Relaxed surfaces of NaTi3N4 (R-3m)

Miller indices refer to the conventional cell with roughly a = 3.0 Å, c = 31.2 Å. A slab's termination, or an adsorbate's site, needn't be the most stable one. Unless it was free, the lattice is the bulk crystal's, which may come from another functional.

A (0001) slab (4 N, 1 Na and 3 Ti atoms), relaxed in r2SCAN with the first 3 atoms held:
8
Lattice="3.0101 0 0 -1.505 2.6068 0 0 0 23.5808" pbc="T T F"
Ti 0 0 10.916
N 1.505 0.869 12.126
Ti 0 1.738 13.472
N 0 0 7.512
Ti 1.505 0.869 8.256
N 0 1.738 9.797
N 0 0 14.463
Na 1.505 0.869 16.117
